Relaxed crystal structures

CaAl2Ge2 (P-3m1), relaxed in PBE:
{"group": "P-3m1", "cell": {"a": 4.205, "c": 7.158}, "sites": [["Ca", "1a", 0, 0, 0], ["Al", "2d", "1/3", "2/3", 0.3716], ["Ge", "2d", "1/3", "2/3", 0.7411]]}

Ba2CaAl2Ge2 (Immm), relaxed in PBE:
{"group": "Immm", "cell": {"a": 4.856, "b": 20.159, "c": 4.278}, "sites": [["Ca", "2c", 0.5, 0.5, 0], ["Ba", "4g", 0, 0.1824, 0], ["Ge", "4g", 0, 0.3688, 0], ["Al", "4h", 0, 0.4379, 0.5]]}

Ba2CaAl2Si2 (Immm), relaxed in PBE:
{"group": "Immm", "cell": {"a": 4.809, "b": 20.058, "c": 4.23}, "sites": [["Ca", "2c", 0.5, 0.5, 0], ["Ba", "4g", 0, 0.1832, 0], ["Si", "4g", 0, 0.3706, 0], ["Al", "4h", 0, 0.4374, 0.5]]}

CaPtAl2 (Cmcm), relaxed in PBE:
{"group": "Cmcm", "cell": {"a": 4.21, "b": 10.497, "c": 7.285}, "sites": [["Ca", "4c", 0, 0.0589, 0.25], ["Pt", "4c", 0, 0.7821, 0.25], ["Al", "8f", 0, 0.3387, 0.0562]]}

Ba2Ca2Al3Si3 (Amm2), relaxed in PBE:
{"group": "Amm2", "cell": {"a": 4.213, "b": 4.643, "c": 27.698}, "sites": [["Si", "2a", 0, 0, 0], ["Al", "2b", 0.5, 0, 0.0478], ["Al", "2b", 0.5, 0, 0.1387], ["Si", "2a", 0, 0, 0.1838], ["Al", "2a", 0, 0, 0.2716], ["Si", "2b", 0.5, 0, 0.3188], ["Ca", "2a", 0, 0, 0.5925], ["Ca", "2b", 0.5, 0, 0.728], ["Ba", "2b", 0.5, 0, 0.4582], ["Ba", "2a", 0, 0, 0.8615]]}

CsCaAl6Si2 (P4/mmm), relaxed in PBE:
{"group": "P4/mmm", "cell": {"a": 4.175, "c": 13.837}, "sites": [["Ca", "1a", 0, 0, 0], ["Cs", "1d", 0.5, 0.5, 0.5], ["Al", "2h", 0.5, 0.5, 0.0926], ["Al", "4i", 0, 0.5, 0.2143], ["Si", "2g", 0, 0, 0.3223]]}

KCaAl6Si2 (P4/mmm), relaxed in PBE:
{"group": "P4/mmm", "cell": {"a": 4.143, "c": 13.324}, "sites": [["Ca", "1a", 0, 0, 0], ["K", "1d", 0.5, 0.5, 0.5], ["Al", "2h", 0.5, 0.5, 0.0963], ["Al", "4i", 0, 0.5, 0.2234], ["Si", "2g", 0, 0, 0.337]]}

CsCaAl6Ge2 (P4/mmm), relaxed in PBE:
{"group": "P4/mmm", "cell": {"a": 4.201, "c": 13.894}, "sites": [["Ca", "1a", 0, 0, 0], ["Cs", "1d", 0.5, 0.5, 0.5], ["Al", "2h", 0.5, 0.5, 0.0922], ["Al", "4i", 0, 0.5, 0.2121], ["Ge", "2g", 0, 0, 0.3256]]}

CsCaAl5Ge3 (P4mm), relaxed in PBE:
{"group": "P4mm", "cell": {"a": 4.25, "c": 13.508}, "sites": [["Ca", "1a", 0, 0, 0], ["Al", "1b", 0.5, 0.5, 0.0913], ["Al", "2c", 0.5, 0, 0.2099], ["Ge", "1a", 0, 0, 0.3241], ["Cs", "1b", 0.5, 0.5, 0.4996], ["Ge", "1a", 0, 0, 0.6791], ["Al", "2c", 0.5, 0, 0.7888], ["Ge", "1b", 0.5, 0.5, 0.9058]]}

CsCaAl4Ge4 (P4/mmm), relaxed in PBE:
{"group": "P4/mmm", "cell": {"a": 4.267, "c": 13.355}, "sites": [["Ca", "1a", 0, 0, 0], ["Cs", "1d", 0.5, 0.5, 0.5], ["Ge", "2h", 0.5, 0.5, 0.0962], ["Al", "4i", 0, 0.5, 0.2125], ["Ge", "2g", 0, 0, 0.3217]]}
